Relaxed crystal structures

Sr6SnO8 (Fm-3m), relaxed in r2SCANh:
{"group": "Fm-3m", "cell": {"a": 10.115}, "sites": [["Sr", "24d", 0, 0.25, 0.25], ["Sn", "4a", 0, 0, 0], ["O", "8c", 0.25, 0.25, 0.25], ["O", "24e", 0.21, 0, 0]]}

Sr23PdSn4O32 (Cmmm), relaxed in r2SCANh:
{"group": "Cmmm", "cell": {"a": 14.178, "b": 14.317, "c": 10.065}, "sites": [["Sr", "2a", 0, 0, 0], ["Sr", "2b", 0.5, 0, 0], ["Sr", "2c", 0.5, 0, 0.5], ["Sr", "4e", 0.25, 0.25, 0], ["Sr", "4f", 0.25, 0.25, 0.5], ["Sr", "16r", 0.1217, 0.1244, 0.2556], ["Sr", "16r", 0.1261, 0.3753, 0.249], ["Pd", "2d", 0, 0, 0.5], ["Sn", "4h", 0.247, 0, 0.5], ["Sn", "4i", 0, 0.2498, 0], ["O", "4k", 0, 0, 0.2552], ["O", "4l", 0, 0.5, 0.2507], ["O", "8m", 0.25, 0.25, 0.2525], ["O", "8n", 0, 0.2513, 0.2107], ["O", "8o", 0.2483, 0, 0.2905], ["O", "8p", 0.1047, 0.1446, 0], ["O", "8p", 0.1055, 0.3554, 0], ["O", "8q", 0.1375, 0.1015, 0.5], ["O", "8q", 0.1479, 0.3948, 0.5]]}

Sr23PdSn4O32 (P2/m), no spin, relaxed in r2SCANh:
{"group": "P2/m", "cell": {"a": 10.056, "b": 9.984, "c": 10.203, "beta": 90.24}, "sites": [["Pd", "1a", 0, 0, 0], ["Sr", "1b", 0, 0.5, 0], ["Sr", "1c", 0, 0, 0.5], ["Sr", "1d", 0.5, 0, 0], ["Sr", "1e", 0.5, 0.5, 0], ["Sr", "1f", 0, 0.5, 0.5], ["Sr", "1g", 0.5, 0, 0.5], ["Sr", "1h", 0.5, 0.5, 0.5], ["Sr", "4o", 0.2458, 0.2433, -0.0008], ["Sr", "4o", 0.2485, 0.2506, 0.4999], ["Sr", "4o", -0.0036, 0.2386, 0.2476], ["Sr", "4o", 0.4984, 0.2513, 0.2501], ["Sn", "2m", 0.244, 0, 0.2545], ["Sn", "2n", 0.2489, 0.5, 0.7518], ["O", "2i", 0, 0.2235, 0], ["O", "2j", 0.5, 0.2455, 0], ["O", "2k", 0, 0.2512, 0.5], ["O", "2l", 0.5, 0.2501, 0.5], ["O", "2m", 0.0413, 0, 0.271], ["O", "2m", 0.4541, 0, 0.2411], ["O", "2m", 0.215, 0, 0.0418], ["O", "2m", 0.2555, 0, 0.4625], ["O", "4o", 0.2492, 0.2114, 0.2492], ["O", "2n", 0.0391, 0.5, 0.7548], ["O", "2n", 0.4605, 0.5, 0.7521], ["O", "2n", 0.2502, 0.5, 0.5436], ["O", "2n", 0.2469, 0.5, 0.9613], ["O", "4o", 0.2514, 0.2879, 0.7515]]}

Sr23ScSn4O32 (Cmmm), relaxed in r2SCANh:
{"group": "Cmmm", "cell": {"a": 14.129, "b": 14.361, "c": 10.082}, "sites": [["Sr", "2a", 0, 0, 0], ["Sr", "2b", 0.5, 0, 0], ["Sr", "2c", 0.5, 0, 0.5], ["Sr", "4e", 0.25, 0.25, 0], ["Sr", "4f", 0.25, 0.25, 0.5], ["Sr", "16r", 0.1229, 0.1259, 0.2534], ["Sr", "16r", 0.126, 0.3758, 0.2493], ["Sc", "2d", 0, 0, 0.5], ["Sn", "4h", 0.2435, 0, 0.5], ["Sn", "4i", 0, 0.2502, 0], ["O", "4k", 0, 0, 0.2809], ["O", "4l", 0, 0.5, 0.2514], ["O", "8m", 0.25, 0.25, 0.2535], ["O", "8n", 0, 0.2512, 0.2097], ["O", "8o", 0.2461, 0, 0.2909], ["O", "8p", 0.1041, 0.1427, 0], ["O", "8p", 0.1061, 0.3549, 0], ["O", "8q", 0.1254, 0.0973, 0.5], ["O", "8q", 0.1514, 0.3949, 0.5]]}

Sr23CuSn4O32 (P2/m), relaxed in r2SCANh:
{"group": "P2/m", "cell": {"a": 10.035, "b": 10.068, "c": 10.1, "beta": 91.02}, "sites": [["Sr", "1a", 0, 0, 0], ["Sr", "1b", 0, 0.5, 0], ["Sr", "1c", 0, 0, 0.5], ["Sr", "1d", 0.5, 0, 0], ["Sr", "1e", 0.5, 0.5, 0], ["Sr", "1f", 0, 0.5, 0.5], ["Sr", "1g", 0.5, 0, 0.5], ["Sr", "4o", 0.0034, 0.2486, 0.2508], ["Sr", "4o", 0.2515, 0.2492, 0.001], ["Sr", "4o", 0.2562, 0.2549, 0.5024], ["Sr", "4o", 0.4953, 0.256, 0.7463], ["Cu", "1h", 0.5, 0.5, 0.5], ["Sn", "2m", 0.249, 0, 0.7499], ["Sn", "2n", 0.2617, 0.5, 0.2515], ["O", "2i", 0, 0.2514, 0], ["O", "2j", 0.5, 0.2508, 0], ["O", "2k", 0, 0.2559, 0.5], ["O", "2l", 0.5, 0.2506, 0.5], ["O", "2m", 0.0367, 0, 0.7492], ["O", "2m", 0.2493, 0, 0.5402], ["O", "2m", 0.249, 0, 0.9603], ["O", "2m", 0.4587, 0, 0.75], ["O", "2n", 0.0503, 0.5, 0.2608], ["O", "2n", 0.25, 0.5, 0.0415], ["O", "2n", 0.2987, 0.5, 0.4668], ["O", "2n", 0.4694, 0.5, 0.2468], ["O", "4o", 0.2462, 0.2109, 0.751], ["O", "4o", 0.2538, 0.2913, 0.2528]]}

Sr23Sn4VO32 (Cmmm), relaxed in r2SCANh:
{"group": "Cmmm", "cell": {"a": 14.141, "b": 14.319, "c": 10.054}, "sites": [["Sr", "2a", 0, 0, 0], ["Sr", "2b", 0.5, 0, 0], ["Sr", "2c", 0.5, 0, 0.5], ["Sr", "4e", 0.25, 0.25, 0], ["Sr", "4f", 0.25, 0.25, 0.5], ["Sr", "16r", 0.1217, 0.1246, 0.2557], ["Sr", "16r", 0.1263, 0.3755, 0.2491], ["Sn", "4h", 0.2447, 0, 0.5], ["Sn", "4i", 0, 0.25, 0], ["V", "2d", 0, 0, 0.5], ["O", "4k", 0, 0, 0.2655], ["O", "4l", 0, 0.5, 0.251], ["O", "8m", 0.25, 0.25, 0.2529], ["O", "8n", 0, 0.2517, 0.2105], ["O", "8o", 0.2478, 0, 0.2901], ["O", "8p", 0.1045, 0.1441, 0], ["O", "8p", 0.1058, 0.3554, 0], ["O", "8q", 0.1327, 0.0992, 0.5], ["O", "8q", 0.1492, 0.395, 0.5]]}

Sr23LuSn4O32 (Cmmm), relaxed in r2SCANh:
{"group": "Cmmm", "cell": {"a": 14.181, "b": 14.355, "c": 10.102}, "sites": [["Sr", "2a", 0, 0, 0], ["Sr", "2b", 0.5, 0, 0], ["Sr", "2c", 0.5, 0, 0.5], ["Sr", "4e", 0.25, 0.25, 0], ["Sr", "4f", 0.25, 0.25, 0.5], ["Sr", "16r", 0.124, 0.126, 0.2509], ["Sr", "16r", 0.1256, 0.3756, 0.2494], ["Lu", "2d", 0, 0, 0.5], ["Sn", "4h", 0.2457, 0, 0.5], ["Sn", "4i", 0, 0.2503, 0], ["O", "4k", 0, 0, 0.2729], ["O", "4l", 0, 0.5, 0.2512], ["O", "8m", 0.25, 0.25, 0.2526], ["O", "8n", 0, 0.2508, 0.2097], ["O", "8o", 0.2469, 0, 0.2915], ["O", "8p", 0.1043, 0.1431, 0], ["O", "8p", 0.1059, 0.3549, 0], ["O", "8q", 0.1297, 0.0994, 0.5], ["O", "8q", 0.1499, 0.3948, 0.5]]}

Sr23CaSn4O32 (Cmmm), relaxed in r2SCANh:
{"group": "Cmmm", "cell": {"a": 14.237, "b": 14.308, "c": 10.087}, "sites": [["Sr", "2a", 0, 0, 0], ["Sr", "2b", 0.5, 0, 0], ["Sr", "2c", 0.5, 0, 0.5], ["Sr", "4e", 0.25, 0.25, 0], ["Sr", "4f", 0.25, 0.25, 0.5], ["Sr", "16r", 0.1238, 0.1249, 0.252], ["Sr", "16r", 0.1255, 0.3752, 0.2498], ["Ca", "2d", 0, 0, 0.5], ["Sn", "4h", 0.2476, 0, 0.5], ["Sn", "4i", 0, 0.25, 0], ["O", "4k", 0, 0, 0.2575], ["O", "4l", 0, 0.5, 0.2504], ["O", "8m", 0.25, 0.25, 0.2511], ["O", "8n", 0, 0.2507, 0.2102], ["O", "8o", 0.2491, 0, 0.2901], ["O", "8p", 0.1047, 0.1445, 0], ["O", "8p", 0.1053, 0.3552, 0], ["O", "8q", 0.14, 0.1032, 0.5], ["O", "8q", 0.1468, 0.3951, 0.5]]}

BaSr23Sn4O32 (Cmmm), relaxed in r2SCANh:
{"group": "Cmmm", "cell": {"a": 14.303, "b": 14.381, "c": 10.146}, "sites": [["Ba", "2a", 0, 0, 0], ["Sr", "2b", 0.5, 0, 0], ["Sr", "2c", 0.5, 0, 0.5], ["Sr", "2d", 0, 0, 0.5], ["Sr", "4e", 0.25, 0.25, 0], ["Sr", "4f", 0.25, 0.25, 0.5], ["Sr", "16r", 0.125, 0.1262, 0.252], ["Sr", "16r", 0.1252, 0.3755, 0.2498], ["Sn", "4h", 0.2499, 0, 0.5], ["Sn", "4i", 0, 0.2529, 0], ["O", "4k", 0, 0, 0.2577], ["O", "4l", 0, 0.5, 0.2505], ["O", "8m", 0.25, 0.25, 0.2512], ["O", "8n", 0, 0.2511, 0.2101], ["O", "8o", 0.2492, 0, 0.2902], ["O", "8p", 0.1051, 0.3571, 0], ["O", "8p", 0.1066, 0.1508, 0], ["O", "8q", 0.1453, 0.3955, 0.5], ["O", "8q", 0.1456, 0.1053, 0.5]]}

Sr23MgSn4O32 (Cmmm), no spin, relaxed in r2SCANh:
{"group": "Cmmm", "cell": {"a": 14.148, "b": 14.316, "c": 10.056}, "sites": [["Sr", "2a", 0, 0, 0], ["Sr", "2b", 0.5, 0, 0], ["Sr", "2c", 0.5, 0, 0.5], ["Sr", "4e", 0.25, 0.25, 0], ["Sr", "4f", 0.25, 0.25, 0.5], ["Sr", "16r", 0.1221, 0.1247, 0.2552], ["Sr", "16r", 0.1263, 0.3755, 0.2494], ["Mg", "2d", 0, 0, 0.5], ["Sn", "4h", 0.2442, 0, 0.5], ["Sn", "4i", 0, 0.25, 0], ["O", "4k", 0, 0, 0.2687], ["O", "4l", 0, 0.5, 0.2509], ["O", "8m", 0.25, 0.25, 0.2525], ["O", "8n", 0, 0.2515, 0.2104], ["O", "8o", 0.2478, 0, 0.29], ["O", "8p", 0.1044, 0.1438, 0], ["O", "8p", 0.1058, 0.3553, 0], ["O", "8q", 0.1333, 0.1003, 0.5], ["O", "8q", 0.1491, 0.3952, 0.5]]}
